Relaxed point defects in Hf3TiN4 (R-3m)

Each is one defect in a periodic cell, named by the atoms that it adds and removes. Nearby atoms may have rearranged, and its site needn't be the most stable one. Unless it was free, the lattice is the bulk crystal's, which may come from another functional.

Pd in place of one Hf atom (Hf26N36PdTi9), relaxed in r2SCAN:
72
Lattice="4.742 8.2133 0 -9.4839 0 0 -1.5807 0.9126 10.2615" pbc="T T T"
Hf -6.382 0.003 0.002
Pd 0 0 0
Hf 1.551 2.687 0
Hf -3.194 5.525 0.002
Hf 0.001 5.475 0.02
Hf 3.191 5.526 0
N -6.328 1.818 1.315
N -3.159 1.824 1.314
N -4.739 4.571 1.315
N -1.591 4.556 1.313
N 1.587 4.559 1.313
N 0.001 7.313 1.313
N 0.001 1.97 1.415
N -3.04 7.231 1.412
N 3.036 7.228 1.415
Hf -7.922 0.903 2.613
Hf -4.743 0.907 2.646
Hf -1.565 0.904 2.614
Hf -6.324 3.651 2.625
Hf -3.157 3.655 2.646
Hf -4.743 6.409 2.613
Hf -0.002 3.69 2.723
Hf -1.547 6.369 2.714
Hf 1.545 6.37 2.723
N -7.908 2.722 3.907
N -4.735 2.734 3.902
N -1.583 2.723 3.92
N -6.311 5.488 3.907
N -3.172 5.483 3.914
N -4.742 8.213 3.913
N -1.592 8.219 3.914
N 1.592 8.222 3.92
N -0.003 5.477 3.987
Ti -6.321 1.828 5.121
Ti -3.152 1.82 5.135
Ti -0.014 1.801 5.131
Ti -4.744 4.56 5.121
Ti -1.579 4.565 5.141
Ti 1.581 4.563 5.131
Ti -3.171 7.306 5.126
Ti -0.001 7.298 5.141
Ti 3.175 7.325 5.131
N -7.915 0.904 6.342
N -4.731 0.907 6.347
N -1.581 0.913 6.349
N -6.32 3.649 6.274
N -3.151 3.643 6.347
N -4.74 6.403 6.342
N -0.011 3.638 6.354
N -1.587 6.392 6.359
N 1.586 6.404 6.354
Hf -7.868 2.755 7.538
Hf -4.776 2.757 7.548
Hf -6.32 5.436 7.538
Hf -1.58 2.717 7.649
Hf -3.166 5.471 7.616
Hf 0.001 5.475 7.637
Hf -4.757 8.222 7.647
Hf -1.579 8.219 7.616
Hf 1.599 8.223 7.649
N -9.359 1.898 8.846
N -3.283 1.895 8.849
N -6.323 7.156 8.846
N -6.323 1.813 8.949
N -7.909 4.566 8.948
N -4.731 4.57 8.949
N -1.584 4.554 8.947
N -3.164 7.302 8.947
N 0.006 7.308 8.947
Hf -6.324 3.651 10.242
Hf -3.129 3.601 10.26
Hf 0.059 9.123 10.26

Pd in place of one Ti atom (Hf27N36PdTi8), relaxed in r2SCAN:
72
Lattice="4.742 8.2133 0 -9.4839 0 0 -1.5807 0.9126 10.2615" pbc="T T T"
Hf -0.004 0.003 0.008
Hf -4.742 2.738 0
Hf 1.584 2.754 0.013
Hf -3.155 5.486 0
Hf 3.149 5.465 0.013
Hf -1.587 8.203 0
N -3.162 1.825 1.246
N -6.341 1.818 1.336
N 0.019 1.817 1.333
N -4.745 4.582 1.336
N -1.577 4.585 1.32
N 1.579 4.564 1.346
N -3.159 7.3 1.346
N -0.017 7.286 1.32
N 3.178 7.289 1.333
Hf -4.687 0.937 2.586
Hf -1.634 0.943 2.602
Hf -3.155 3.59 2.586
Hf -0.006 3.649 2.647
Hf 1.579 6.394 2.647
Hf -7.904 0.885 2.709
Hf -6.321 3.65 2.672
Hf -4.719 6.403 2.709
Hf -1.603 6.401 2.712
N -3.16 5.32 3.828
N -4.874 8.29 3.836
N -1.445 8.29 3.828
N -7.907 2.744 3.923
N -4.745 2.74 3.918
N -1.574 2.741 3.92
N -6.33 5.476 3.923
N 0.007 5.472 3.921
N 1.582 8.206 3.92
Ti -9.476 1.833 5.129
Ti -6.329 1.815 5.131
Ti -3.166 1.828 5.098
Ti -4.736 4.573 5.131
Ti -1.588 4.556 5.133
Ti -6.325 7.29 5.129
Pd -3.161 7.301 5.131
Ti 0.002 7.311 5.133
Ti -7.899 4.56 5.164
N -4.735 0.912 6.338
N -1.587 0.917 6.341
N -6.319 3.648 6.343
N -3.157 3.644 6.338
N -0.007 3.648 6.342
N 1.58 6.395 6.342
N -7.905 1.069 6.434
N -4.878 6.311 6.434
N -1.448 6.312 6.426
Hf -4.72 8.2 7.549
Hf -4.743 2.739 7.589
Hf -1.575 2.739 7.614
Hf -3.16 5.503 7.553
Hf -1.604 8.199 7.553
Hf 1.583 8.208 7.614
Hf -7.91 2.798 7.676
Hf 0.053 5.445 7.659
Hf -6.378 5.451 7.676
N -9.488 1.803 8.942
N -6.32 1.806 8.926
N -3.159 1.824 8.915
N -4.724 4.57 8.926
N -1.6 4.571 8.929
N -6.305 7.315 8.942
N -3.163 7.302 8.915
N -0.017 7.313 8.929
N -7.903 4.563 9.016
Hf -4.729 0.923 10.248
Hf -3.164 3.634 10.248
Hf -1.576 6.386 10.253

Pd in place of one N atom (Hf27N35PdTi9), relaxed in r2SCAN:
72
Lattice="4.742 8.2133 0 -9.4839 0 0 -1.5807 0.9126 10.2615" pbc="T T T"
Hf -4.74 2.737 0.004
Hf -0.004 5.478 0.015
Hf -4.735 8.209 0.002
N -6.291 1.839 1.288
N -3.189 1.841 1.295
N -0.003 1.836 1.307
N -4.738 4.529 1.288
N -1.591 4.559 1.3
N 1.586 4.56 1.305
N -3.147 7.293 1.309
N -0.002 7.312 1.3
N 3.151 7.298 1.307
Hf -7.829 0.954 2.538
Hf -1.656 0.956 2.546
Hf -4.741 6.303 2.538
Hf 0.002 3.652 2.622
Hf -1.578 6.387 2.616
Hf 1.58 6.386 2.622
Hf -4.744 0.9 2.654
Hf -6.332 3.656 2.653
Hf -3.152 3.658 2.654
N -4.741 2.737 3.901
N -7.903 2.763 3.91
N -1.583 2.764 3.912
N -6.344 5.463 3.91
N -3.138 5.462 3.912
N -0.002 5.477 3.899
N -1.557 8.2 3.912
N 1.557 8.202 3.912
Pd -4.737 8.21 4.326
Ti -6.316 1.836 5.148
Ti -3.167 1.829 5.146
Ti -7.896 4.559 5.136
Ti -4.748 4.551 5.148
Ti -1.588 4.554 5.134
Ti 0.004 7.312 5.134
Ti -0.002 2.175 5.178
Ti -2.854 7.123 5.177
Ti 2.857 7.128 5.178
N -7.862 0.935 6.338
N -4.742 0.909 6.345
N -1.623 0.937 6.335
N -6.325 3.652 6.339
N -3.158 3.652 6.345
N -4.741 6.342 6.338
N -0.002 3.719 6.406
N -1.518 6.352 6.406
N 1.52 6.355 6.406
Hf -4.743 8.214 7.49
Hf -7.888 2.737 7.624
Hf -4.742 2.738 7.586
Hf -1.594 2.734 7.637
Hf -6.315 5.463 7.624
Hf -3.17 5.465 7.63
Hf 0.001 5.475 7.644
Hf -1.576 8.226 7.63
Hf 1.578 8.226 7.637
N -9.485 1.805 8.907
N -6.314 1.831 8.942
N -3.171 1.831 8.937
N -4.743 4.553 8.942
N -6.305 7.312 8.907
N -3.171 7.306 8.91
N -7.898 4.56 8.958
N -1.585 4.571 8.953
N -0.009 7.301 8.953
Hf -4.741 6.411 10.235
Hf -3.181 9.114 10.235
Hf -3.151 3.645 10.253
Hf -0.011 3.643 10.26
Hf 1.581 6.402 10.26
Hf 0.01 9.12 10.253
